NaSr2AsI2 (P-6m2)

NaSr2AsI2 was derived from RbSr2AsI2 (P-6m2; itself a randomly generated crystal) by replacing Rb by Na.

VASP relaxed the cell in PBEsol, with PBE PAW potentials (Na_pv, As, Sr_sv, I), a 450 eV cutoff, Gaussian smearing of 0.02 eV. That geometry also served for G0W0@LDA (ABINIT). A copy was also relaxed with the machine-learned potential PET-MAD-S 1.6.

Computing times, on virtual CPUs of a shared server
Method | k-points | One run
PBEsol (VASP) | 6×6×2 | not given
rSCAN (VASP) | 6×6×2 | not given
HSE06@PBE (GPAW) | 4×4×1 | 35 s on 2 CPUs
G0W0@LDA (ABINIT) | 3×3×1 | not given
PET-MAD-S 1.6 | n/a | under 1 s on 1 CPU
One run is the wall time to compute the 6-atom cell from scratch, at fixed geometry with those k-points, plus any analysis of its bands, orbitals and charges, which differs between methods.

The G0W0@LDA gap is rough, as its k-mesh is coarse. Spin-orbit coupling is left out of the properties listed below, though the crystal holds I. The formation energy's elemental references include the I2 molecule.

The crystal is hexagonal (P-6m2). Its primitive cell in extended XYZ format, in Å:
6
Lattice="4.4318 0 0 -2.2159 3.8381 0 0 0 12.2479" pbc="T T T"
As 0 0 0
Na 0 2.559 6.124
Sr 0 2.559 10.545
Sr 0 2.559 1.703
I 2.216 1.279 4.095
I 2.216 1.279 8.153

Na has 6 I at 3.27 Å.

At 0 K, PBEsol finds no imaginary vibration at the zone centre.

Property | Method and value
Band gap (eV) | PBEsol gives 0.83, G0W0@LDA gives 1.41
Formation energy (eV/atom) | PBEsol gives −1.392, PET-MAD-S 1.6 gives −1.613
Volume per atom (Å³) | PBEsol gives 34.72, PET-MAD-S 1.6 gives 35.53
Bulk modulus (GPa) | PBEsol gives 25, PET-MAD-S 1.6 gives 26
Harmonic-mean electron mass (m_e) | PBEsol gives 0.205
Harmonic-mean hole mass (m_e) | PBEsol gives 1.01

In PBEsol the gap is nearly direct; the valence edge is mainly As p and Sr d; the conduction edge is mainly I s and Na s.